Relaxed surfaces of BiMg2PO6 (Cmcm)

Miller indices refer to the conventional cell with roughly a = 7.8 Å, b = 11.9 Å, c = 5.3 Å. A slab's termination, or an adsorbate's site, needn't be the most stable one. Unless it was free, the lattice is the bulk crystal's, which may come from another functional.

A (221) slab (8 Bi, 16 Mg, 48 O and 8 P atoms), relaxed in r2SCAN+rVV10:
80
Lattice="7.0811 0 0 2.8233 12.3748 0 0 0 26.1433" pbc="T T F"
O 0.504 2.167 7.678
O 1.929 6.08 8.084
O 9.144 12.318 8.143
O 6.758 9.227 8.28
O 3.351 2.71 8.511
Mg 7.691 7.527 8.586
P 7.051 1.171 8.686
O 4.492 10.171 8.817
Mg 2.588 10.533 8.806
Bi 1.768 3.999 8.935
Bi 3.715 6.936 8.972
Mg 3.017 0.901 9.142
O 2.186 8.532 9.232
P 5.932 10.021 9.295
O 6.543 11.458 9.538
O 1.148 0.637 9.57
O 6.116 1.948 9.697
Mg 4.772 3.389 9.71
O 3.567 4.94 9.927
O 6.631 6.491 9.874
O 5.99 9.316 10.664
O 9.205 10.75 10.718
O 3.782 1.451 11.04
O 6.171 4.318 10.996
O 3.575 7.295 11.127
P 6.821 5.716 11.187
Mg 7.704 12.024 11.173
Bi 8.972 8.711 11.445
O 1.63 2.648 11.522
Mg 6.774 2.471 11.6
O 8.296 5.556 11.553
Mg 3.166 5.439 11.849
Bi 3.832 11.624 11.817
Mg 5.086 8.284 12.041
O 6.403 0.598 12.128
P 2.967 2.221 12.127
O 6.136 6.502 12.341
O 3.728 3.53 12.468
O 3.547 9.506 12.597
O 7.105 11.043 12.798
O 2.799 1.332 13.345
O 6.358 2.869 13.546
O 6.176 8.845 13.675
O 3.768 5.873 13.802
P 6.937 10.154 14.016
O 3.502 11.777 14.015
Mg 4.818 4.091 14.103
Bi 6.073 0.751 14.326
Mg 6.739 6.936 14.294
Mg 3.13 9.904 14.543
O 1.609 6.819 14.59
O 8.274 9.727 14.621
Bi 0.933 3.663 14.698
Mg 2.2 0.35 14.971
O 6.329 5.08 15.016
P 3.084 6.658 14.956
O 3.734 8.056 15.147
O 6.123 10.924 15.103
O 0.699 1.625 15.425
O 3.914 3.059 15.479
O 6.337 7.435 16.216
O 3.273 5.884 16.269
Mg 5.133 8.986 16.433
O 3.788 10.427 16.446
O 3.362 0.916 16.605
O 8.756 11.738 16.573
P 3.973 2.353 16.848
O 7.719 3.843 16.912
Mg 6.888 11.474 17.001
Bi 6.19 5.439 17.171
Bi 8.136 8.376 17.208
Mg 7.316 1.841 17.337
O 5.412 2.204 17.327
P 2.853 11.204 17.457
Mg 2.214 4.848 17.557
O 6.553 9.665 17.632
O 3.146 3.148 17.863
O 0.76 0.057 18
O 7.975 6.295 18.059
O 9.4 10.208 18.465

A (130) slab (6 Bi, 12 Mg, 36 O and 6 P atoms), relaxed in r2SCAN+rVV10:
60
Lattice="5.267 0 0 0 13.0668 0 0 0 24.7997" pbc="T T F"
O 3.95 10.648 7.459
Bi 3.95 0.285 7.822
O 3.95 8.12 7.883
Mg 3.95 6.292 7.998
O 2.668 1.96 8.35
O 5.232 1.96 8.35
O 0.029 4.947 8.37
O 2.605 4.947 8.37
P 3.95 9.542 8.472
Mg 3.95 3.355 8.855
P 1.317 5.255 9.191
Mg 1.317 11.149 9.249
O 2.679 9.653 9.389
O 5.222 9.653 9.389
O 0.01 12.602 9.403
O 2.623 12.602 9.403
O 1.317 6.756 9.475
Bi 1.317 1.338 9.83
Mg 1.317 8.494 10.315
O 1.317 4.437 10.466
O 3.95 3.419 10.853
Mg 3.95 12.287 10.892
Bi 3.95 6.378 11.395
O 3.95 1.004 11.664
O 2.636 8.125 11.846
O 5.264 8.125 11.846
O 0.048 11.074 11.89
O 2.585 11.074 11.89
P 3.95 2.469 12.053
Mg 1.317 4.242 12.444
Mg 3.95 9.603 12.356
P 1.317 11.375 12.747
O 2.682 2.77 12.91
O 5.219 2.77 12.91
O 0.003 5.719 12.953
O 2.631 5.719 12.953
O 1.317 12.84 13.136
Bi 1.317 7.466 13.405
Mg 1.317 1.557 13.908
O 1.317 10.425 13.947
O 3.95 9.407 14.334
Mg 3.95 5.35 14.484
Bi 3.95 12.506 14.97
O 3.95 7.088 15.325
O 2.644 1.242 15.396
O 5.257 1.242 15.396
O 0.045 4.191 15.411
O 2.588 4.191 15.411
Mg 3.95 2.695 15.551
P 3.95 8.589 15.609
Mg 1.317 10.489 15.945
P 1.317 4.302 16.328
O 2.662 8.897 16.43
O 5.238 8.897 16.43
O 0.035 11.884 16.449
O 2.599 11.884 16.449
Mg 1.317 7.552 16.801
O 1.317 5.724 16.917
Bi 1.317 0.493 16.978
O 1.317 3.197 17.34

A (201) slab (8 Bi, 16 Mg, 48 O and 8 P atoms), relaxed in r2SCAN+rVV10 with the first 32 atoms held:
80
Lattice="8.8251 0 0 0.878 8.7813 0 0 0 27.4373" pbc="T T F"
P 0.926 3.99 11.375
Bi 6.562 7.513 11.375
Mg 8.321 1.07 11.717
O 8.717 7.889 11.665
O 3.378 6.753 11.918
O 0.758 2.643 12.133
O 2.659 0.449 12.179
O 0.916 5.121 12.394
Mg 3.92 2.021 12.595
O 4.402 3.984 12.647
Bi 6.557 4.36 12.937
P 3.368 7.883 12.937
O 7.146 6.467 13.228
Mg 9.146 6.751 13.28
O 5.484 1.267 13.481
O 7.964 1.178 13.742
O 2.012 7.85 13.695
O 4.493 7.761 13.957
Mg 0.83 2.277 14.157
O 2.83 2.562 14.209
P 6.608 1.145 14.5
Bi 3.419 4.669 14.5
O 5.574 5.044 14.791
Mg 6.056 7.007 14.842
O 9.06 3.908 15.043
O 9.218 6.385 15.305
O 7.318 8.58 15.258
O 6.598 2.276 15.519
Mg 1.655 7.958 15.72
O 1.259 1.139 15.772
Bi 3.414 1.515 16.063
P 9.05 5.038 16.063
O 5.343 6.863 7.497
O 2.828 7.414 7.948
Mg 6.938 7.929 8.046
O 8.971 8.42 8.011
Bi 0.22 1.575 8.343
O 2.282 1.925 8.47
P 4.15 6.875 8.465
O 5.663 0.901 8.698
Mg 3.367 3.465 8.994
O 3.896 5.421 9.04
O 5.63 3.365 9.066
O 7.519 6.694 9.456
Mg 6.932 4.808 9.597
Bi 0.886 7.224 9.646
O 4.58 7.765 9.676
P 5.652 1.973 9.754
O 0.671 0.554 10.114
Mg 2.718 0.647 10.054
O 8.662 4.105 10.288
O 4.281 1.924 10.525
O 6.811 1.884 10.736
O 2.312 3.994 10.663
Mg 3.949 5.179 11.082
O 5.946 5.413 11.147
O 4.03 3.616 16.29
Mg 6.027 3.849 16.355
O 3.165 7.144 16.701
O 7.664 5.034 16.774
O 5.695 7.105 16.912
O 1.314 4.923 17.149
O 9.305 8.475 17.324
Mg 7.258 8.381 17.383
P 4.324 7.055 17.684
O 5.397 1.264 17.761
Bi 0.265 1.804 17.791
Mg 3.044 4.221 17.84
O 2.457 2.334 17.981
O 6.08 3.607 18.397
Mg 6.609 5.563 18.444
O 4.347 5.663 18.372
O 4.313 8.128 18.74
P 5.826 2.153 18.972
O 7.694 7.103 18.968
Bi 0.931 7.453 19.095
O 1.005 0.609 19.426
Mg 3.038 1.1 19.392
O 7.148 1.614 19.489
O 4.633 2.165 19.94

A (111) slab (6 Bi, 12 Mg, 36 O and 6 P atoms), relaxed in r2SCAN+rVV10 with the first 22 atoms held:
60
Lattice="7.0811 0 0 2.8233 8.3613 0 0 0 26.3983" pbc="T T F"
Mg 5.068 4.818 10.987
Mg 4.837 0.226 11.321
O 3.739 1.928 11.686
Bi 3.8 8.029 11.773
O 3.554 5.837 11.855
O 6.351 0.865 12.498
O 6.919 7.188 12.456
O 1.597 2.819 12.608
Mg 6.73 2.849 12.584
O 6.166 4.823 12.728
P 2.998 2.356 12.984
P 6.907 6.005 13.415
O 3.739 3.538 13.67
Mg 3.174 5.513 13.814
O 8.308 5.542 13.79
O 2.986 1.174 13.943
O 3.554 7.496 13.901
O 6.351 2.524 14.543
Bi 6.105 0.332 14.625
O 6.166 6.433 14.713
Mg 5.068 8.136 15.078
Mg 4.837 3.544 15.411
O 3.038 2.652 7.632
O 6.543 7.156 7.58
Bi 3.697 4.493 7.721
Mg 7.144 5.339 8.02
O 6.692 3.51 8.237
O 9.004 5.747 8.353
O 4.228 7.549 8.6
Mg 9.375 7.79 8.656
P 5.715 7.362 8.855
O 5.921 1.268 9.069
P 6.771 2.503 9.402
Mg 3.044 2.101 9.551
O 5.956 6.002 9.628
O 3.435 0.131 9.747
O 1.107 2.088 9.783
O 3.578 4.142 9.826
O 9.093 7.394 10.549
O 6.19 3.203 10.67
Bi 1.861 5.245 10.66
Bi 8.043 3.116 15.738
O 3.714 5.158 15.729
O 0.811 0.968 15.85
O 6.326 4.219 16.572
O 8.797 6.273 16.616
O 6.47 8.231 16.652
O 3.949 2.359 16.77
Mg 6.861 6.261 16.847
P 3.134 5.859 16.996
O 3.983 7.093 17.329
P 4.19 1 17.544
Mg 0.53 0.572 17.742
O 5.677 0.812 17.798
O 0.9 2.615 18.045
O 3.213 4.851 18.161
Mg 2.76 3.022 18.379
Bi 6.207 3.868 18.677
O 3.362 1.205 18.818
O 6.867 5.709 18.767

A (110) slab (4 Bi, 8 Mg, 24 O and 4 P atoms), relaxed in r2SCAN+rVV10 with the first 16 atoms held:
40
Lattice="5.267 0 0 0 7.0811 0 0 0 26.1538" pbc="T T F"
O 0 3.528 10.944
O 2.633 3.528 10.944
Mg 1.317 2.013 11.189
P 3.95 0.175 11.796
O 2.673 0.915 12.281
O 5.228 0.915 12.281
Mg 3.95 3.907 12.43
O 3.95 5.855 12.391
Mg 1.317 0.351 13.724
O 1.317 5.484 13.762
O 0.039 3.343 13.873
O 2.594 3.343 13.873
P 1.317 4.083 14.358
Mg 3.95 2.244 14.965
O 0 0.73 15.21
O 2.633 0.73 15.21
O 1.317 2.559 6.968
Mg 1.317 4.395 7.374
O 0.072 0.405 7.456
O 2.562 0.405 7.456
P 1.317 1.22 7.764
Mg 3.95 6.515 8.401
O 2.67 4.865 8.645
O 5.231 4.865 8.645
Bi 3.95 3.117 9.225
O 1.317 1.627 9.274
O 3.95 0.147 10.268
Bi 1.317 5.185 10.394
Bi 3.95 6.154 15.76
O 1.317 4.11 15.886
Bi 1.317 1.141 16.928
O 3.95 2.631 16.879
O 0.036 6.473 17.509
O 2.597 6.473 17.509
Mg 1.317 4.824 17.753
P 3.95 3.038 18.39
O 2.705 3.853 18.697
O 5.195 3.853 18.697
Mg 3.95 6.944 18.78
O 3.95 1.699 19.186

A (130) slab (10 Bi, 20 Mg, 60 O and 10 P atoms), relaxed in r2SCAN+rVV10 with the first 40 atoms held:
100
Lattice="5.267 0 0 0 13.0668 0 0 0 31.838" pbc="T T F"
Mg 1.317 4.299 12.463
P 1.317 11.442 12.724
O 2.673 2.803 12.866
O 5.228 2.803 12.866
O 1.317 12.954 12.903
O 0 5.735 13.003
O 2.633 5.735 13.003
Bi 1.317 7.451 13.441
Mg 1.317 1.597 13.837
O 1.317 10.696 14.051
O 3.95 9.293 14.268
Mg 3.95 5.325 14.482
Bi 3.95 12.538 14.878
O 0 1.187 15.315
O 2.633 1.187 15.315
O 3.95 7.035 15.416
O 0.039 4.119 15.453
O 2.594 4.119 15.453
P 3.95 8.547 15.595
Mg 3.95 2.623 15.855
Mg 1.317 10.444 15.983
P 1.317 4.52 16.243
O 1.317 6.032 16.422
O 2.673 8.948 16.385
O 5.228 8.948 16.385
O 0 11.88 16.523
O 2.633 11.88 16.523
Bi 1.317 0.529 16.96
Mg 1.317 7.742 17.357
O 1.317 3.774 17.57
O 3.95 2.371 17.787
Mg 3.95 11.47 18.001
Bi 3.95 5.616 18.397
O 0 7.332 18.835
O 2.633 7.332 18.835
O 3.95 0.113 18.935
O 0.039 10.263 18.972
O 2.594 10.263 18.972
P 3.95 1.625 19.115
Mg 3.95 8.768 19.375
O 3.95 10.649 7.459
Bi 3.95 0.271 7.814
O 3.95 8.125 7.898
Mg 3.95 6.295 8.007
O 2.665 1.946 8.314
O 5.235 1.946 8.314
O 0.027 4.935 8.368
O 2.606 4.935 8.368
P 3.95 9.548 8.478
Mg 3.95 3.343 8.812
P 1.317 5.292 9.168
Mg 1.317 11.156 9.242
O 1.317 6.807 9.347
O 2.68 9.669 9.396
O 5.22 9.669 9.396
O 0.01 12.609 9.419
O 2.623 12.609 9.419
Bi 1.317 1.351 9.812
Mg 1.317 8.485 10.299
O 1.317 4.562 10.497
O 3.95 3.351 10.795
Mg 3.95 12.287 10.9
Bi 3.95 6.379 11.405
O 3.95 0.974 11.744
O 0.004 8.09 11.814
O 2.63 8.09 11.814
O 0.044 11.047 11.917
O 2.589 11.047 11.917
P 3.95 2.465 12.041
Mg 3.95 9.554 12.311
Mg 1.317 3.512 19.527
P 1.317 10.602 19.797
O 2.678 2.02 19.921
O 5.223 2.02 19.921
O 2.637 4.977 20.024
O 5.263 4.977 20.024
O 1.317 12.093 20.094
Bi 1.317 6.688 20.433
Mg 1.317 0.78 20.938
O 1.317 9.716 21.043
O 3.95 8.505 21.341
Mg 3.95 4.582 21.539
Bi 3.95 11.716 22.026
O 2.644 0.458 22.419
O 5.257 0.458 22.419
O 0.047 3.398 22.442
O 2.587 3.398 22.442
O 3.95 6.26 22.491
Mg 3.95 1.911 22.596
P 3.95 7.775 22.67
Mg 1.317 9.724 23.026
P 1.317 3.519 23.36
O 2.661 8.132 23.47
O 5.24 8.132 23.47
O 0.032 11.121 23.524
O 2.602 11.121 23.524
Mg 1.317 6.772 23.831
O 1.317 4.942 23.94
Bi 1.317 12.796 24.024
O 1.317 2.418 24.379

A (221) slab (12 Bi, 24 Mg, 72 O and 12 P atoms), relaxed in r2SCAN+rVV10 with the first 42 atoms held:
120
Lattice="7.0811 0 0 2.8233 12.3748 0 0 0 31.6711" pbc="T T F"
O 6.919 11.021 12.758
O 2.986 1.353 13.385
O 6.351 2.826 13.506
O 3.739 5.803 13.77
O 6.166 8.88 13.797
Mg 4.837 4.076 13.988
O 3.554 11.79 14.02
P 6.907 10.222 14.054
Bi 6.105 0.785 14.308
O 1.597 6.949 14.346
Mg 6.73 6.969 14.313
Bi 0.976 3.699 14.6
Mg 3.174 9.89 14.594
O 8.308 9.91 14.561
Mg 2.244 0.408 14.919
O 6.351 5.068 14.888
P 2.998 6.636 14.853
O 3.739 7.978 15.11
O 6.166 11.055 15.138
O 0.73 1.657 15.402
O 4.095 3.13 15.522
O 2.986 5.837 16.149
O 6.351 7.31 16.27
O 3.739 10.287 16.533
O 3.343 0.989 16.561
P 4.083 2.331 16.818
O 7.811 3.899 16.784
Mg 4.837 8.559 16.752
Bi 6.105 5.268 17.071
O 8.678 11.432 17.11
Mg 6.73 11.452 17.077
O 5.484 2.018 17.325
Mg 7.432 1.998 17.358
Bi 8.057 8.182 17.364
P 2.998 11.119 17.617
Mg 2.244 4.891 17.683
O 6.351 9.551 17.651
O 0.915 0.087 17.874
O 3.343 3.164 17.902
O 7.811 6.141 18.166
O 4.095 7.614 18.286
O 2.986 10.32 18.913
O 7.57 2.15 7.651
O 1.915 6.095 8.058
O 6.7 9.205 8.244
O 9.11 12.32 8.18
O 3.342 2.719 8.518
Mg 7.656 7.523 8.585
P 7.039 1.179 8.683
Mg 2.542 10.527 8.843
Bi 1.763 4.029 8.898
O 4.445 10.136 8.858
Bi 3.695 6.986 8.973
Mg 3.006 0.894 9.126
O 2.13 8.524 9.266
P 5.903 9.993 9.288
O 6.512 11.431 9.519
O 1.135 0.654 9.57
O 6.119 1.991 9.686
Mg 4.761 3.419 9.711
O 6.599 6.453 9.844
O 3.555 4.973 9.887
O 6.004 9.273 10.647
O 9.173 10.729 10.758
O 3.754 1.398 11.009
O 6.139 4.326 11.045
O 3.583 7.313 11.144
P 6.807 5.721 11.178
Mg 7.645 11.972 11.196
O 8.291 5.535 11.502
Bi 8.961 8.692 11.505
Mg 6.76 2.438 11.569
O 1.61 2.562 11.632
Mg 3.158 5.447 11.808
Bi 3.822 11.594 11.825
O 6.353 0.566 12.148
P 3.003 2.188 12.119
Mg 5.108 8.314 12.082
O 6.167 6.551 12.326
O 3.758 3.523 12.359
O 3.56 9.511 12.621
O 6.344 11.83 19.051
O 0.914 2.416 19.345
O 3.323 5.444 19.312
O 7.809 8.401 19.524
Mg 1.973 0.653 19.589
P 4.078 6.779 19.552
Bi 6.082 9.747 19.846
Mg 3.923 3.52 19.863
O 5.471 6.405 20.039
Mg 7.402 6.529 20.102
Bi 5.201 0.275 20.166
O 5.871 3.432 20.169
O 3.498 1.654 20.528
P 7.355 3.246 20.494
Mg 2.259 9.37 20.475
O 8.024 4.641 20.626
O 3.327 7.569 20.663
O 7.812 10.613 20.914
O 3.9 12.068 21.024
O 7.563 2.514 21.827
O 3.526 3.994 21.784
Mg 2.32 5.548 21.96
O 8.043 6.976 21.985
O 5.946 8.313 22.101
O 3.393 9.911 22.152
O 4.951 0.443 22.406
P 4.001 11.349 22.383
Mg 4.075 8.073 22.545
Bi 3.386 1.981 22.698
Bi 5.318 4.938 22.773
Mg 7.363 10.814 22.829
O 5.46 11.206 22.813
P 7.123 7.788 22.989
Mg 6.506 1.444 23.087
O 3.739 6.248 23.154
O 3.204 12.137 23.427
O 7.875 9.021 23.491
O 5.166 2.872 23.613
O 6.592 6.817 24.02
